Relaxed structures from a DFT study of Co(tmeda)(C2H5)Cl adsorbed on Co(0001)

They can include metastable forms and reference structures, such as a clean host or a free molecule. Learned potentials proposed many of the starting structures, and made any amorphous part.

A slab (C8ClCo101H21N2, net moment 167.1 μB), relaxed in rev-vdW-DF2 with the first 50 atoms held:
133
Lattice="12.3913 0 0 -6.1956 10.7311 0 0 0 25" pbc="T T F"
Co 0 1.431 6
Co 2.478 1.431 6
Co 4.956 1.431 6
Co 7.435 1.431 6
Co 9.913 1.431 6
Co -1.239 3.577 6
Co 1.239 3.577 6
Co 3.717 3.577 6
Co 6.196 3.577 6
Co 8.674 3.577 6
Co -2.478 5.723 6
Co 0 5.723 6
Co 2.478 5.723 6
Co 4.957 5.723 6
Co 7.435 5.723 6
Co -3.717 7.87 6
Co -1.239 7.87 6
Co 1.239 7.87 6
Co 3.717 7.87 6
Co 6.196 7.87 6
Co -4.957 10.016 6
Co -2.478 10.016 6
Co 0 10.016 6
Co 2.478 10.016 6
Co 4.957 10.016 6
Co 1.239 0.715 8.001
Co 3.717 0.715 8.001
Co 6.196 0.715 8.001
Co 8.674 0.715 8.001
Co 11.152 0.715 8.001
Co 0 2.862 8.001
Co 2.478 2.862 8.001
Co 4.957 2.862 8.001
Co 7.435 2.862 8.001
Co 9.913 2.862 8.001
Co -1.239 5.008 8.001
Co 1.239 5.008 8.001
Co 3.717 5.008 8.001
Co 6.196 5.008 8.001
Co 8.674 5.008 8.001
Co -2.478 7.154 8.001
Co 0 7.154 8.001
Co 2.478 7.154 8.001
Co 4.957 7.154 8.001
Co 7.435 7.154 8.001
Co -3.717 9.3 8.001
Co -1.239 9.3 8.001
Co 1.239 9.3 8.001
Co 3.717 9.3 8.001
Co 6.196 9.3 8.001
Co 0 1.432 10.035
Co 2.493 1.428 10.039
Co 7.423 1.424 10.04
Co 9.911 1.432 10.04
Co -1.242 3.575 10.04
Co 1.245 3.579 10.033
Co 8.673 3.575 10.036
Co -2.478 5.719 10.042
Co -0.003 5.718 10.038
Co 2.471 5.717 10.032
Co 4.95 5.723 10.027
Co 7.436 5.721 10.037
Co -3.714 7.866 10.038
Co -1.242 7.871 10.038
Co 1.233 7.87 10.028
Co 3.716 7.872 10.034
Co 6.199 7.872 10.04
Co -4.955 10.016 10.037
Co 2.479 10.02 10.035
Co 4.958 10.018 10.04
Co 4.95 1.458 10.113
Co 3.724 3.577 10.093
Co 6.174 3.572 10.066
Co -2.47 10.022 10.061
Co -0.01 10.024 10.056
Co 1.225 0.709 11.965
Co 3.691 0.703 12.043
Co 6.226 0.703 12.025
Co 8.69 0.714 11.977
Co 11.153 0.717 11.984
Co 2.456 2.842 12.018
Co 0 2.86 11.966
Co 7.457 2.862 11.95
Co 9.915 2.863 11.982
Co -1.236 5.005 11.981
Co 1.247 4.994 11.99
Co 8.676 5.005 11.983
Co 3.704 5.077 12.03
Co 6.206 5.051 11.959
Co -2.487 7.135 11.978
Co 0.006 7.131 11.964
Co 2.477 7.164 11.96
Co 4.962 7.176 11.97
Co 7.434 7.158 11.984
Co -1.239 9.244 12.01
Co -3.749 9.281 11.969
Co 1.269 9.286 11.955
Co 3.727 9.306 11.977
Co 6.191 9.304 11.989
Co 4.938 2.918 12.219
H 6.043 2.887 13.612
Co 3.385 3.815 13.948
Cl -1.202 10.574 13.862
H 0.243 2.519 14.347
H 3.064 7.351 14.29
C 5.331 3.408 14.373
H 5.778 4.417 14.444
H 1.955 0.99 14.622
H 1.454 6.641 14.605
H 0.369 4.208 14.87
C 2.427 6.881 15.059
C 0.558 3.172 15.176
H 5.026 6.393 15.219
N 1.992 2.935 15.451
C 2.188 1.476 15.581
N 3.078 5.658 15.556
H 5.214 1.626 15.672
C 5.657 2.628 15.655
H 3.229 1.257 15.84
H 6.749 2.492 15.75
H 2.279 7.617 15.876
H -0.053 2.924 16.068
C 4.412 6.032 16.056
H 1.523 1.067 16.366
H 4.91 5.17 16.516
H 1.202 5.365 16.45
H 5.33 3.167 16.557
C 2.249 5.091 16.642
C 2.371 3.584 16.727
H 4.331 6.839 16.811
H 3.401 3.285 16.964
H 1.721 3.209 17.546
H 2.519 5.544 17.616

A slab (C8ClCo101H21N2, net moment 167 μB), relaxed in rev-vdW-DF2 with the first 50 atoms held:
133
Lattice="12.3913 0 0 -6.1956 10.7311 0 0 0 25" pbc="T T F"
Co 0 1.431 6
Co 2.478 1.431 6
Co 4.956 1.431 6
Co 7.435 1.431 6
Co 9.913 1.431 6
Co -1.239 3.577 6
Co 1.239 3.577 6
Co 3.717 3.577 6
Co 6.196 3.577 6
Co 8.674 3.577 6
Co -2.478 5.723 6
Co 0 5.723 6
Co 2.478 5.723 6
Co 4.957 5.723 6
Co 7.435 5.723 6
Co -3.717 7.87 6
Co -1.239 7.87 6
Co 1.239 7.87 6
Co 3.717 7.87 6
Co 6.196 7.87 6
Co -4.957 10.016 6
Co -2.478 10.016 6
Co 0 10.016 6
Co 2.478 10.016 6
Co 4.957 10.016 6
Co 1.239 0.715 8.001
Co 3.717 0.715 8.001
Co 6.196 0.715 8.001
Co 8.674 0.715 8.001
Co 11.152 0.715 8.001
Co 0 2.862 8.001
Co 2.478 2.862 8.001
Co 4.957 2.862 8.001
Co 7.435 2.862 8.001
Co 9.913 2.862 8.001
Co -1.239 5.008 8.001
Co 1.239 5.008 8.001
Co 3.717 5.008 8.001
Co 6.196 5.008 8.001
Co 8.674 5.008 8.001
Co -2.478 7.154 8.001
Co 0 7.154 8.001
Co 2.478 7.154 8.001
Co 4.957 7.154 8.001
Co 7.435 7.154 8.001
Co -3.717 9.3 8.001
Co -1.239 9.3 8.001
Co 1.239 9.3 8.001
Co 3.717 9.3 8.001
Co 6.196 9.3 8.001
Co -0.001 1.429 10.04
Co 2.478 1.432 10.041
Co 4.961 1.43 10.047
Co 7.429 1.424 10.045
Co 9.915 1.431 10.021
Co -1.235 3.577 10.043
Co 1.24 3.575 10.045
Co 3.716 3.576 10.043
Co 6.195 3.58 10.037
Co 8.676 3.578 10.034
Co -2.476 5.722 10.04
Co 0.001 5.721 10.039
Co 2.48 5.723 10.039
Co 4.954 5.723 10.04
Co 7.436 5.722 10.043
Co -3.717 7.868 10.04
Co -1.241 7.877 10.045
Co 1.24 7.876 10.035
Co 6.198 7.868 10.03
Co -4.957 10.019 10.031
Co -2.473 10.012 10.046
Co 3.715 7.892 10.07
Co 0.001 10.022 10.063
Co 2.486 10.01 10.092
Co 4.933 10.009 10.067
Co 6.225 9.3 11.948
Co 1.235 0.717 11.98
Co 3.69 0.732 11.967
Co 11.16 0.737 11.974
Co 6.196 0.761 12.026
Co 8.702 0.771 12.019
Co 0 2.863 11.987
Co 2.476 2.865 11.989
Co 4.955 2.877 11.976
Co 7.437 2.884 11.967
Co 9.913 2.879 11.971
Co -1.243 5.003 11.99
Co 1.238 4.998 11.987
Co 3.717 5.004 11.987
Co 6.199 5.006 11.986
Co 8.674 5.008 11.987
Co -2.486 7.144 11.982
Co -0.009 7.115 11.967
Co 2.467 7.121 11.968
Co 4.97 7.128 11.961
Co 7.438 7.149 11.98
Co 1.236 9.241 12.035
Co -3.721 9.297 11.975
Co -1.27 9.272 12.016
Co 3.729 9.297 12.19
H 4.354 8.437 13.594
Cl -0.17 10.132 13.931
Co 2.261 10.312 13.953
C 3.899 9.236 14.323
H 7.047 2.389 14.586
H 9.399 2.51 14.617
H 5.593 10.62 14.563
H 3.289 8.556 14.944
C 5.101 9.787 15.09
H 5.868 9.002 15.223
N 8.285 1.033 15.646
H 10.389 1.372 15.566
C 7.086 1.903 15.572
C 9.455 1.941 15.557
H 6.165 1.327 15.702
H 0.543 6.966 15.806
H -0.544 8.371 15.869
H 4.826 10.137 16.097
H 7.143 2.683 16.356
H 9.452 2.653 16.405
C 0.267 7.853 16.395
N 1.428 8.731 16.529
H 2.755 7.107 16.673
H 0.108 10.316 16.813
C 8.318 0.363 16.977
H 3.134 10.691 17.119
C 2.493 8.019 17.229
C 1.089 9.989 17.188
H 3.399 8.635 17.311
H -0.112 7.513 17.384
H 8.173 1.139 17.756
H 2.181 7.722 18.255
H 0.969 9.843 18.288

A slab (C8ClCo101H21N2, net moment 166.7 μB), relaxed in rev-vdW-DF2 with the first 50 atoms held:
133
Lattice="12.3913 0 0 -6.1956 10.7311 0 0 0 25" pbc="T T F"
Co 0 1.431 6
Co 2.478 1.431 6
Co 4.956 1.431 6
Co 7.435 1.431 6
Co 9.913 1.431 6
Co -1.239 3.577 6
Co 1.239 3.577 6
Co 3.717 3.577 6
Co 6.196 3.577 6
Co 8.674 3.577 6
Co -2.478 5.723 6
Co 0 5.723 6
Co 2.478 5.723 6
Co 4.957 5.723 6
Co 7.435 5.723 6
Co -3.717 7.87 6
Co -1.239 7.87 6
Co 1.239 7.87 6
Co 3.717 7.87 6
Co 6.196 7.87 6
Co -4.957 10.016 6
Co -2.478 10.016 6
Co 0 10.016 6
Co 2.478 10.016 6
Co 4.957 10.016 6
Co 1.239 0.715 8.001
Co 3.717 0.715 8.001
Co 6.196 0.715 8.001
Co 8.674 0.715 8.001
Co 11.152 0.715 8.001
Co 0 2.862 8.001
Co 2.478 2.862 8.001
Co 4.957 2.862 8.001
Co 7.435 2.862 8.001
Co 9.913 2.862 8.001
Co -1.239 5.008 8.001
Co 1.239 5.008 8.001
Co 3.717 5.008 8.001
Co 6.196 5.008 8.001
Co 8.674 5.008 8.001
Co -2.478 7.154 8.001
Co 0 7.154 8.001
Co 2.478 7.154 8.001
Co 4.957 7.154 8.001
Co 7.435 7.154 8.001
Co -3.717 9.3 8.001
Co -1.239 9.3 8.001
Co 1.239 9.3 8.001
Co 3.717 9.3 8.001
Co 6.196 9.3 8.001
Co -0.005 1.432 10.038
Co 2.475 1.432 10.039
Co 4.955 1.435 10.037
Co -1.259 3.574 10.031
Co 1.236 3.577 10.03
Co 3.718 3.577 10.039
Co -0.006 5.728 10.036
Co 2.479 5.721 10.039
Co 4.961 5.718 10.036
Co -3.724 7.873 10.009
Co -1.228 7.863 10.024
Co 1.236 7.861 10.043
Co 3.711 7.863 10.04
Co 6.192 7.866 10.033
Co -4.964 10.021 10.039
Co -2.479 10.019 10.031
Co 0.005 10.018 10.027
Co 2.476 10.015 10.034
Co 4.95 10.013 10.037
Co 7.444 1.441 10.055
Co 9.901 1.439 10.063
Co 6.207 3.574 10.054
Co 8.678 3.61 10.121
Co -2.487 5.721 10.08
Co 7.459 5.711 10.077
Co 1.24 0.721 11.988
Co 3.706 0.72 11.981
Co 6.164 0.702 11.961
Co 8.667 0.651 12.002
Co 11.178 0.698 11.968
Co 7.418 2.845 12.032
Co 0.007 2.856 11.959
Co 2.474 2.861 11.977
Co 4.937 2.856 11.979
Co -1.229 4.985 12.012
Co 1.238 5.007 11.963
Co 3.71 5.008 11.974
Co 6.186 5.003 11.974
Co -0.028 7.133 12.024
Co 2.461 7.148 11.986
Co -2.484 7.244 11.983
Co 4.946 7.156 11.966
Co 7.436 7.188 11.96
Co -3.726 9.328 11.963
Co -1.238 9.313 11.955
Co 1.223 9.271 11.964
Co 3.718 9.278 11.974
Co 6.193 9.301 11.977
Co 9.928 2.86 12.051
Co 8.654 5.114 12.321
Cl 8.686 1.888 13.896
Co -2.072 6.063 13.877
H 5.977 5.161 14.261
C 8.169 5.186 14.293
H -1.345 9.39 14.343
H 0.442 3.803 14.416
H 6.65 6.792 14.46
H 8.233 4.127 14.57
H -3.622 8.93 14.579
H 1.118 5.433 14.661
C 6.806 5.734 14.728
H -0.084 8.296 14.938
H 8.902 5.684 14.998
C 0.545 4.625 15.139
H -1.72 3.239 15.248
C -1.044 8.76 15.196
N -2.092 7.747 15.435
N -0.792 5.114 15.529
C -3.386 8.45 15.54
H 6.662 5.636 15.824
H -4.183 7.739 15.785
H 1.098 4.253 16.025
C -1.552 3.961 16.058
H -0.923 9.412 16.085
H 0.266 6.742 16.318
H -3.342 9.228 16.328
H 9.863 4.28 16.445
C -0.615 6.14 16.581
C -1.83 7.034 16.703
H -0.987 3.47 16.873
H -2.725 6.441 16.951
H -1.68 7.76 17.529
H -0.397 5.658 17.555

A slab (C8ClCo101H21N2, net moment 166.9 μB), relaxed in rev-vdW-DF2 with the first 50 atoms held:
133
Lattice="12.3913 0 0 -6.1956 10.7311 0 0 0 25" pbc="T T F"
Co 0 1.431 6
Co 2.478 1.431 6
Co 4.956 1.431 6
Co 7.435 1.431 6
Co 9.913 1.431 6
Co -1.239 3.577 6
Co 1.239 3.577 6
Co 3.717 3.577 6
Co 6.196 3.577 6
Co 8.674 3.577 6
Co -2.478 5.723 6
Co 0 5.723 6
Co 2.478 5.723 6
Co 4.957 5.723 6
Co 7.435 5.723 6
Co -3.717 7.87 6
Co -1.239 7.87 6
Co 1.239 7.87 6
Co 3.717 7.87 6
Co 6.196 7.87 6
Co -4.957 10.016 6
Co -2.478 10.016 6
Co 0 10.016 6
Co 2.478 10.016 6
Co 4.957 10.016 6
Co 1.239 0.715 8.001
Co 3.717 0.715 8.001
Co 6.196 0.715 8.001
Co 8.674 0.715 8.001
Co 11.152 0.715 8.001
Co 0 2.862 8.001
Co 2.478 2.862 8.001
Co 4.957 2.862 8.001
Co 7.435 2.862 8.001
Co 9.913 2.862 8.001
Co -1.239 5.008 8.001
Co 1.239 5.008 8.001
Co 3.717 5.008 8.001
Co 6.196 5.008 8.001
Co 8.674 5.008 8.001
Co -2.478 7.154 8.001
Co 0 7.154 8.001
Co 2.478 7.154 8.001
Co 4.957 7.154 8.001
Co 7.435 7.154 8.001
Co -3.717 9.3 8.001
Co -1.239 9.3 8.001
Co 1.239 9.3 8.001
Co 3.717 9.3 8.001
Co 6.196 9.3 8.001
Co -0.004 1.443 10.041
Co 4.965 1.434 10.024
Co 7.441 1.432 10.042
Co 9.915 1.431 10.041
Co 6.196 3.58 10.04
Co 8.675 3.577 10.041
Co -2.479 5.72 10.046
Co -0.007 5.725 10.042
Co 2.479 5.718 10.045
Co 4.949 5.716 10.045
Co 7.432 5.724 10.042
Co -3.724 7.869 10.041
Co -1.238 7.867 10.04
Co 1.232 7.87 10.04
Co 3.719 7.872 10.039
Co 6.193 7.868 10.044
Co -4.959 10.015 10.037
Co -2.482 10.01 10.026
Co 0.002 10.017 10.037
Co 2.482 10.018 10.04
Co 4.958 10.018 10.044
Co 2.474 1.453 10.055
Co -1.231 3.584 10.055
Co 1.254 3.572 10.086
Co 3.7 3.57 10.079
Co 3.739 0.683 11.929
Co 1.225 0.683 11.96
Co 6.205 0.714 11.973
Co 8.679 0.718 11.99
Co 11.148 0.716 11.985
Co -0.005 2.833 12.025
Co 4.988 2.86 11.965
Co 7.443 2.862 11.988
Co 9.908 2.853 11.98
Co -1.282 4.993 12.014
Co 1.264 5.004 12.014
Co 3.713 5.005 12.023
Co 6.187 5.01 11.986
Co 8.657 5.002 11.98
Co 7.421 7.149 11.989
Co -2.511 7.172 11.966
Co 0.004 7.206 12.001
Co 2.504 7.175 11.961
Co 4.957 7.151 11.983
Co -3.721 9.297 11.981
Co -1.237 9.307 11.97
Co 1.246 9.316 11.976
Co 3.721 9.308 11.988
Co 6.189 9.294 11.987
Co 2.489 2.872 12.233
H 2.733 1.595 13.372
Cl -0.094 5.791 13.869
Co 1.678 4.112 14.174
C 2.588 2.354 14.298
H 2.561 7.273 14.526
H 4.74 2.647 14.63
H 4.45 5.796 14.646
H 1.761 1.786 14.753
C 3.876 2.143 15.094
H 4.126 1.068 15.152
H -1.302 2.689 15.184
H -1.462 4.434 15.483
C 2.277 6.934 15.536
C 4.118 5.455 15.639
N 2.641 5.509 15.7
H 1.203 7.096 15.662
H 4.474 4.435 15.796
C -1.097 3.493 15.906
H 3.784 2.506 16.131
H 0.438 1.453 16.22
N 0.357 3.563 16.159
H 2.825 7.548 16.277
H 4.561 6.119 16.407
H 0.114 5.583 16.651
C 0.731 2.311 16.839
H -1.647 3.284 16.845
H 1.81 2.257 17.019
C 0.681 4.717 17.02
C 2.171 5.027 17.019
H 2.747 4.126 17.274
H 0.202 2.232 17.809
H 2.393 5.782 17.801
H 0.345 4.53 18.062

A slab (C8ClCo101H21N2, net moment 166.8 μB), relaxed in rev-vdW-DF2 with the first 50 atoms held:
133
Lattice="12.3913 0 0 -6.1956 10.7311 0 0 0 25" pbc="T T F"
Co 0 1.431 6
Co 2.478 1.431 6
Co 4.956 1.431 6
Co 7.435 1.431 6
Co 9.913 1.431 6
Co -1.239 3.577 6
Co 1.239 3.577 6
Co 3.717 3.577 6
Co 6.196 3.577 6
Co 8.674 3.577 6
Co -2.478 5.723 6
Co 0 5.723 6
Co 2.478 5.723 6
Co 4.957 5.723 6
Co 7.435 5.723 6
Co -3.717 7.87 6
Co -1.239 7.87 6
Co 1.239 7.87 6
Co 3.717 7.87 6
Co 6.196 7.87 6
Co -4.957 10.016 6
Co -2.478 10.016 6
Co 0 10.016 6
Co 2.478 10.016 6
Co 4.957 10.016 6
Co 1.239 0.715 8.001
Co 3.717 0.715 8.001
Co 6.196 0.715 8.001
Co 8.674 0.715 8.001
Co 11.152 0.715 8.001
Co 0 2.862 8.001
Co 2.478 2.862 8.001
Co 4.957 2.862 8.001
Co 7.435 2.862 8.001
Co 9.913 2.862 8.001
Co -1.239 5.008 8.001
Co 1.239 5.008 8.001
Co 3.717 5.008 8.001
Co 6.196 5.008 8.001
Co 8.674 5.008 8.001
Co -2.478 7.154 8.001
Co 0 7.154 8.001
Co 2.478 7.154 8.001
Co 4.957 7.154 8.001
Co 7.435 7.154 8.001
Co -3.717 9.3 8.001
Co -1.239 9.3 8.001
Co 1.239 9.3 8.001
Co 3.717 9.3 8.001
Co 6.196 9.3 8.001
Co 2.475 1.438 10.025
Co 4.959 1.431 10.04
Co 7.436 1.431 10.039
Co -1.241 3.585 10.047
Co 3.716 3.581 10.04
Co 6.193 3.579 10.043
Co 8.67 3.576 10.037
Co -2.476 5.719 10.042
Co 2.47 5.72 10.043
Co 4.953 5.724 10.043
Co 7.43 5.722 10.04
Co -3.721 7.862 10.034
Co -1.243 7.87 10.039
Co 1.24 7.87 10.04
Co 3.72 7.87 10.036
Co 6.188 7.868 10.04
Co -4.964 10.007 10.006
Co -2.48 10.016 10.032
Co -0.001 10.017 10.043
Co 2.479 10.014 10.031
Co -0.013 1.442 10.093
Co 9.936 1.422 10.069
Co 1.234 3.579 10.071
Co -0.002 5.719 10.062
Co 4.961 10.04 10.072
Co 1.292 0.652 11.968
Co 3.73 0.707 11.972
Co 6.19 0.719 11.99
Co 8.647 0.708 11.958
Co 2.502 2.836 11.984
Co 4.955 2.861 11.981
Co 7.421 2.86 11.982
Co 9.876 2.863 11.961
Co -1.272 5.037 12.019
Co 1.263 5.037 12.034
Co 3.72 5.006 11.977
Co 6.187 5.006 11.989
Co 8.656 5.012 11.975
Co 7.431 7.147 11.978
Co -2.489 7.165 11.977
Co -0.001 7.193 11.973
Co 2.485 7.166 11.978
Co 4.951 7.152 11.984
Co -3.706 9.284 11.959
Co -1.244 9.311 11.983
Co 1.238 9.307 11.98
Co 3.705 9.283 11.965
Co 6.208 9.278 11.97
Co 0.002 2.892 12.081
Co 11.155 0.698 12.191
H 10.337 0.163 13.8
Co 0.466 1.475 13.854
Cl -0.033 4.54 13.938
C 11.063 0.817 14.396
H 9.611 2.448 14.427
H -4.741 9.728 14.406
H 3.331 2.61 14.473
H 3.398 0.376 14.788
H 5.882 8.441 14.926
H 11.515 0.071 15.084
C 10.241 1.875 15.129
H 2.142 3.632 15.335
H -3.46 8.928 15.332
C 2.723 2.702 15.386
C -4.257 9.709 15.401
N 1.805 1.541 15.498
C 2.649 0.309 15.596
H 10.859 2.608 15.667
H 6.984 7.296 15.739
H 9.564 1.403 15.864
C 6.35 8.198 15.893
H 3.396 2.74 16.264
N -5.274 9.34 16.383
H 3.201 0.349 16.556
H 5.556 7.948 16.612
C 1.006 1.719 16.737
H 0.434 2.653 16.665
H 0.335 0.863 16.868
H 1.683 1.79 17.609
H -3.976 8.198 17.645
C -4.697 9.046 17.688
H -4.168 9.922 18.088
H 6.894 8.782 18.393
